Relaxed structures from a DFT study of an O vacancy holding one H in amorphous In2O3

They can include metastable forms and reference structures, such as a clean host or a free molecule. Learned potentials proposed many of the starting structures, and made any amorphous part.

A periodic cell (1 H, 72 In and 107 O atoms, charge +1), relaxed in r2SCAN:
180
Lattice="13.5484 0 0 0 13.5484 0 0 0 13.5484" pbc="T T T"
In 0.446 2.559 0.048
O 5.473 4.852 0.208
In 9.594 6.314 0.168
In 3.807 11.426 0.291
O 10.978 10.779 0.627
In 12.886 6.633 0.689
O 0.748 11.385 0.705
In 11.235 3.651 0.756
O 0.985 0.735 0.908
H 3.046 5.973 0.906
O 9.904 8.202 1.107
O 12.908 8.719 1.057
O 2.812 9.628 1.129
In 12.409 12.224 1.194
In 9.106 10.193 1.312
In 4.751 8.745 1.417
O 5.626 10.856 1.353
O 4.479 2.337 1.503
In 9.289 0.719 1.588
In 3.707 4.44 1.617
O 11.219 5.631 1.562
O 8.156 12.485 1.628
In 2.906 0.766 1.656
In 6.642 5.731 1.762
O 13.016 3.07 1.925
O 8.616 5.302 2.009
O 0.778 6.039 2.033
O 6.485 7.77 2.032
O 10.27 2.552 2.206
O 3.113 12.26 2.194
O 11.201 13.536 2.301
O 7.732 1.991 2.448
In 1.651 10.825 2.647
O 2.275 3.827 2.998
O 5.327 4.741 3.03
In 12.271 9.272 2.977
O 13.15 11.352 3.021
In 5.85 1.88 3.144
In 6.778 11.808 3.082
In 10.094 6.423 3.241
In 1.801 7.299 3.234
O 3.7 7.997 3.212
O 8.258 10.17 3.186
In 11.958 1.741 3.341
In 0.295 4.456 3.32
O 5.473 13.387 3.321
In 8.883 3.429 3.578
O 0.782 9.051 3.653
O 2.715 0.911 3.758
O 11.864 7.37 3.819
In 7.061 8.551 3.891
O 11.041 10.322 4.242
O 5.736 10.367 4.284
In 3.711 12.68 4.258
O 8.683 7.39 4.398
O 12.768 3.283 4.613
O 10.156 4.81 4.561
O 2.78 10.762 4.58
In 2.913 2.817 4.652
O 12.817 0.482 4.772
In 12.192 12.07 4.76
O 4.92 2.374 4.871
O 7.296 3.786 4.922
O 0.946 6.149 4.858
O 10.017 1.996 4.969
In 4.262 8.998 5.036
O 7.811 12.365 5.023
In 5.706 5.245 5.118
O 5.746 7.381 5.077
In 9.254 10.737 5.104
In 12.48 6.902 5.728
In 1.125 9.677 5.675
O 3.763 4.664 5.784
In 9.137 0.379 5.938
In 11.223 3.671 5.964
O 0.208 11.454 5.987
O 10.461 12.288 6.044
O 7.894 9.548 6.133
O 1.613 2.638 6.224
In 6.155 11.339 6.189
O 4.68 12.968 6.22
In 2.505 6.181 6.343
O 2.608 8.271 6.253
In 8.426 7.384 6.449
In 0.04 1.238 6.512
In 5.524 1.575 6.628
O 13.089 8.643 6.611
O 7.525 1.286 6.947
In 7.855 3.685 6.944
O 7.134 5.739 6.909
O 4.937 9.774 6.905
O 12.274 5.313 7.041
O 10.477 7.383 6.995
O 12.327 2.619 7.531
O 9.784 3.901 7.605
O 5.978 3.399 7.728
O 1.493 0.229 7.811
In 2.744 3.174 7.864
O 1.725 5.161 7.944
In 3.437 13.072 7.941
In 0.497 11.831 7.992
O 7.111 11.855 7.96
O 12.583 13.377 7.983
O 4.057 1.552 8.069
In 11.565 8.983 8.077
O 9.678 0.462 8.155
O 4.207 6.812 8.21
In 3.535 8.921 8.234
O 9.929 10.355 8.196
O 2.449 11.006 8.155
In 7.871 9.944 8.314
In 10.864 12.256 8.342
O 7.868 7.86 8.449
In 10.699 5.893 8.534
In 13.45 4.291 8.566
In 6.233 6.402 8.745
In 7.708 0.079 8.871
O 12.547 10.66 8.887
In 10.635 2.346 8.967
O 1.176 2.747 9.325
O 12.041 7.425 9.395
O 1.899 8.034 9.45
O 3.582 3.958 9.632
In 2.776 6.075 9.648
In 0.31 0.841 9.682
In 5.522 3.049 9.738
O 11.68 4.33 9.698
O 9.288 5.994 10.044
O 4.239 9.764 9.984
O 3.711 12.948 9.984
O 6.371 1.151 10.063
O 11.931 1.343 10.226
O 9.029 2.575 10.299
O 6.442 4.864 10.321
In 2.753 11.14 10.302
O 0.802 12.332 10.305
O 7.562 9.873 10.395
O 0.674 5.572 10.62
O 6.235 7.547 10.564
In 0.171 7.731 10.592
O 10.768 12.21 10.603
In 8.437 7.796 10.746
O 8.068 12.841 10.821
In 12.604 11.319 10.934
In 2.548 2.819 11.139
In 8.45 4.455 11.246
In 9.096 11.067 11.27
O 9.993 9.14 11.39
In 5.695 9.513 11.387
In 4.913 0.089 11.479
O 1.178 1.317 11.644
O 4.514 2.249 11.602
In 12.007 5.071 11.569
O 3.555 5.942 11.575
In 8.047 1.245 11.691
O 13.079 9.508 11.774
In 11.272 0.627 12.002
In 5.58 6.28 12.103
O 5.28 11.512 12.184
O 2.303 10.969 12.274
O 7.493 3.086 12.541
O 7.911 6.39 12.464
O 10.191 4.532 12.628
O 11.549 6.925 12.562
O 12.675 12.741 12.632
In 1.812 5.595 12.659
O 0.956 7.478 12.716
In 1.306 12.997 12.721
O 6.364 0.549 13.01
O 12.045 2.305 12.954
O 5.137 8.241 12.985
In 11.3 8.996 13.023
O 9.515 0.598 13.069
O 2.291 3.58 13.133
O 8.127 10.566 13.073
O 13.323 4.762 13.176
O 3.419 13.437 13.205
In 5.676 2.674 13.321
In 1.103 9.495 13.33
In 6.855 12.105 13.51

A periodic cell (1 H, 72 In and 107 O atoms, charge +1), relaxed in HSE06:
180
Lattice="13.5484 0 0 0 13.5484 0 0 0 13.5484" pbc="T T T"
In 0.442 2.606 0.052
O 5.477 4.873 0.205
In 9.588 6.326 0.181
In 3.783 11.435 0.286
O 10.955 10.782 0.582
In 12.892 6.635 0.692
O 0.725 11.389 0.702
In 11.209 3.66 0.796
O 1.011 0.794 0.885
H 3.019 5.929 0.911
O 9.891 8.224 1.047
O 12.89 8.715 1.069
O 2.801 9.645 1.107
In 12.38 12.182 1.19
In 9.1 10.183 1.283
In 4.74 8.763 1.409
O 5.597 10.864 1.354
O 4.498 2.347 1.492
In 9.291 0.711 1.587
In 2.908 0.768 1.647
O 11.223 5.641 1.573
O 8.13 12.505 1.634
In 3.742 4.466 1.667
In 6.654 5.758 1.739
O 13.007 3.076 1.925
O 8.619 5.356 1.987
O 6.459 7.784 2.034
O 0.748 6.049 2.074
O 10.263 2.545 2.232
O 3.073 12.265 2.184
O 11.22 0.011 2.251
O 7.746 1.942 2.524
In 1.636 10.818 2.638
O 2.292 3.824 3.013
O 5.348 4.806 3.022
In 12.273 9.244 3.003
O 13.141 11.34 3.021
In 5.838 1.783 3.106
In 6.793 11.772 3.094
O 3.673 8.018 3.197
O 8.271 10.151 3.162
In 11.969 1.73 3.337
In 0.311 4.438 3.325
In 10.087 6.372 3.275
In 1.792 7.294 3.255
O 5.463 13.321 3.303
O 2.773 0.922 3.739
In 8.881 3.355 3.655
O 0.775 9.043 3.658
O 11.825 7.365 3.862
In 7.077 8.533 3.883
O 11.04 10.331 4.224
In 3.7 12.662 4.245
O 5.763 10.334 4.296
O 8.68 7.366 4.419
O 12.752 3.283 4.6
O 10.15 4.762 4.569
O 2.772 10.756 4.556
In 2.958 2.817 4.655
O 12.81 0.473 4.777
O 4.964 2.358 4.834
In 12.207 12.052 4.778
O 0.948 6.145 4.873
O 10.01 1.97 5.008
O 7.315 3.835 4.967
In 4.266 8.985 5.027
O 7.812 12.334 5.024
In 5.723 5.273 5.101
O 5.746 7.388 5.053
In 9.259 10.733 5.093
O 3.787 4.69 5.734
In 12.489 6.895 5.748
In 1.134 9.661 5.67
In 9.134 0.353 5.961
In 11.232 3.66 5.981
O 0.218 11.43 5.995
O 10.463 12.278 6.035
O 7.932 9.543 6.147
O 1.634 2.61 6.198
O 2.611 8.252 6.241
In 6.146 11.321 6.198
O 4.665 12.935 6.201
In 2.51 6.162 6.338
In 0.037 1.236 6.511
In 8.443 7.403 6.471
In 5.546 1.59 6.607
O 13.087 8.642 6.598
O 7.135 5.776 6.937
O 4.905 9.769 6.892
O 7.508 1.215 6.952
In 7.862 3.747 6.973
O 10.48 7.377 7.032
O 12.273 5.311 7.054
O 12.332 2.617 7.536
O 9.791 3.889 7.618
O 6.016 3.368 7.74
O 1.486 0.23 7.805
In 2.704 3.12 7.878
O 1.74 5.126 7.926
In 3.43 13.072 7.917
O 4.051 1.541 7.995
In 0.499 11.829 7.994
O 7.109 11.831 7.959
O 12.584 13.369 7.98
In 11.588 8.99 8.079
O 9.672 0.448 8.168
O 4.22 6.821 8.232
In 3.529 8.921 8.242
O 9.958 10.357 8.196
O 2.449 11.024 8.168
In 7.914 9.954 8.325
In 10.869 12.258 8.365
O 7.874 7.88 8.467
In 13.453 4.298 8.577
In 10.722 5.911 8.569
In 6.237 6.434 8.76
In 7.69 0.061 8.865
O 12.561 10.66 8.886
In 10.623 2.338 8.975
O 1.148 2.732 9.319
O 12.066 7.444 9.397
O 1.898 8.011 9.421
O 3.572 3.913 9.622
In 2.782 6.059 9.632
In 0.287 0.827 9.676
In 5.529 3.061 9.739
O 11.706 4.352 9.723
O 4.204 9.759 10.004
O 3.748 12.952 9.956
O 6.376 1.163 10.057
O 9.298 5.999 10.059
O 11.91 1.321 10.225
O 9.05 2.6 10.325
O 6.443 4.874 10.302
In 2.761 11.177 10.304
O 0.788 12.329 10.28
O 7.555 9.891 10.398
O 0.728 5.584 10.601
O 6.247 7.56 10.579
In 0.194 7.723 10.588
O 10.771 12.169 10.604
In 8.435 7.797 10.756
O 8.095 12.866 10.807
In 12.61 11.323 10.935
In 2.538 2.787 11.125
In 8.438 4.47 11.257
In 9.085 11.075 11.279
O 9.958 9.138 11.41
In 5.687 9.528 11.374
In 4.919 0.092 11.473
O 1.177 1.288 11.61
O 4.504 2.239 11.591
In 11.969 5.039 11.616
O 3.569 5.952 11.554
In 8.05 1.255 11.682
O 13.071 9.511 11.773
In 11.298 0.676 12.037
In 5.572 6.307 12.108
O 5.266 11.519 12.19
O 2.275 11.004 12.266
O 7.46 3.087 12.512
O 7.912 6.389 12.463
In 1.816 5.604 12.611
O 11.555 6.913 12.569
O 12.67 12.764 12.638
O 10.168 4.536 12.668
O 0.969 7.493 12.711
In 1.294 13.019 12.74
O 12.054 2.394 12.927
O 6.362 0.551 12.997
O 5.141 8.263 12.983
In 11.293 8.982 13.008
O 9.534 0.67 13.072
O 2.257 3.586 13.063
O 8.114 10.618 13.078
O 13.342 4.802 13.167
O 3.416 13.439 13.21
In 5.651 2.696 13.291
In 1.088 9.508 13.32
In 6.819 12.116 13.534

A periodic cell (72 In and 108 O atoms), relaxed in r2SCAN:
180
Lattice="13.5484 0 0 0 13.5484 0 0 0 13.5484" pbc="T T T"
In 0.529 2.65 0.133
In 9.628 6.331 0.091
O 5.435 4.81 0.168
In 3.905 11.341 0.336
In 12.87 6.642 0.626
O 11.03 10.794 0.574
O 0.784 11.407 0.712
In 11.201 3.654 0.76
O 1.057 0.796 0.928
O 12.911 8.724 1.015
O 9.897 8.219 1.055
O 2.807 9.576 1.119
O 3.102 6.342 1.19
In 12.448 12.212 1.205
In 4.345 8.109 1.313
In 9.166 10.271 1.312
O 5.745 11.113 1.329
O 4.532 2.286 1.521
O 11.194 5.649 1.502
In 9.31 0.729 1.593
In 3.738 4.37 1.643
O 8.26 12.491 1.628
In 2.983 0.726 1.678
In 6.683 5.63 1.672
O 12.976 3.072 1.938
O 6.296 7.63 1.949
O 8.646 5.262 1.976
O 0.543 6.032 2.13
O 10.286 2.543 2.206
O 3.153 12.219 2.224
O 11.248 0.002 2.274
O 7.745 2.014 2.429
In 1.7 10.776 2.659
O 2.245 3.837 2.999
O 5.418 4.617 2.999
In 12.311 9.265 2.953
O 13.206 11.331 3.034
In 6.765 11.88 3.043
O 8.193 10.16 3.123
In 5.887 1.98 3.208
In 10.063 6.454 3.194
In 1.818 7.183 3.167
In 11.955 1.721 3.366
In 0.256 4.434 3.377
O 3.644 8.013 3.366
O 5.497 13.474 3.41
In 8.902 3.44 3.564
O 0.808 8.989 3.624
In 6.958 8.548 3.695
O 2.728 0.916 3.772
O 11.78 7.434 3.832
O 10.969 10.421 4.026
O 8.602 7.418 4.302
O 5.72 10.423 4.281
In 3.731 12.684 4.278
O 10.204 4.823 4.505
O 2.768 10.776 4.62
In 2.915 2.838 4.656
O 12.775 3.229 4.659
In 12.191 12.051 4.749
O 12.817 0.458 4.785
O 10.033 1.981 4.949
O 4.911 2.41 4.929
O 7.309 3.774 4.898
O 0.905 6.142 4.88
In 9.226 10.737 5.011
O 7.835 12.392 4.986
In 5.728 5.28 5.069
O 5.809 7.429 5.076
In 4.268 9.044 5.083
O 3.766 4.76 5.633
In 1.108 9.649 5.644
In 12.432 6.917 5.714
In 9.153 0.364 5.932
In 11.209 3.687 5.967
O 0.193 11.429 5.988
O 10.462 12.236 6.048
O 7.91 9.619 6.142
O 1.626 2.618 6.227
In 6.181 11.348 6.172
O 4.682 12.97 6.25
In 2.496 6.191 6.328
O 2.593 8.29 6.306
In 8.33 7.438 6.365
In 0.019 1.255 6.521
O 13.015 8.684 6.562
In 5.514 1.552 6.652
O 7.529 1.287 6.932
In 7.832 3.676 6.931
O 7.107 5.729 6.869
O 4.944 9.796 6.946
O 12.231 5.343 7.042
O 10.397 7.415 6.958
O 12.324 2.648 7.53
O 9.76 3.896 7.57
O 5.971 3.389 7.739
O 1.504 0.261 7.844
In 2.671 3.1 7.93
O 1.738 5.12 7.906
In 0.495 11.851 7.981
O 7.096 11.887 7.958
In 3.44 13.058 7.965
O 12.59 13.395 7.972
O 9.691 0.475 8.139
O 4.062 1.543 8.114
In 11.514 9.027 8.056
O 4.176 6.795 8.231
In 3.507 8.902 8.249
O 2.435 11.023 8.185
In 7.839 9.965 8.307
O 9.897 10.391 8.332
O 7.79 7.885 8.381
In 10.877 12.276 8.361
In 10.649 5.929 8.52
In 13.414 4.364 8.598
In 6.214 6.39 8.714
In 7.722 0.097 8.869
O 12.547 10.691 8.887
In 10.647 2.367 8.956
O 1.129 2.796 9.379
O 11.964 7.473 9.35
O 1.84 8.007 9.45
O 3.563 3.945 9.643
In 2.693 6.056 9.645
In 0.361 0.875 9.726
In 5.496 3.023 9.737
O 11.58 4.325 9.688
O 9.151 5.991 9.941
O 4.199 9.726 9.999
O 3.724 12.935 10.001
O 6.375 1.144 10.07
O 11.956 1.345 10.21
O 9.02 2.576 10.267
O 6.399 4.852 10.324
In 2.754 11.139 10.327
O 0.489 5.548 10.438
O 7.542 9.871 10.393
O 0.824 12.38 10.352
O 6.227 7.535 10.534
In 0.084 7.697 10.581
O 10.791 12.244 10.622
In 8.404 7.799 10.709
O 8.109 12.854 10.816
In 12.621 11.373 10.949
In 2.579 2.948 11.248
In 8.455 4.455 11.218
In 9.128 11.051 11.208
O 9.98 9.101 11.354
In 5.675 9.491 11.384
In 4.92 0.071 11.498
O 4.519 2.241 11.624
In 12.133 4.894 11.59
O 3.51 5.853 11.552
In 8.083 1.259 11.681
O 1.248 1.399 11.703
O 13.058 9.541 11.754
In 11.359 0.736 12.038
In 5.565 6.22 12.03
O 5.315 11.485 12.153
O 2.343 10.971 12.301
O 7.908 6.367 12.444
O 7.513 3.101 12.536
O 11.593 6.898 12.478
O 10.213 4.529 12.592
O 0.963 7.518 12.635
O 12.723 12.824 12.66
O 12.159 2.532 12.819
In 1.369 13.032 12.758
O 5.062 8.162 12.909
O 6.415 0.558 12.981
In 2.014 5.768 12.971
In 11.292 8.988 12.981
O 8.22 10.605 13.047
O 9.599 0.754 13.075
O 13.532 4.83 13.168
O 3.477 13.386 13.239
In 5.706 2.642 13.329
O 2.435 3.66 13.314
In 1.091 9.522 13.301
In 6.925 12.125 13.463
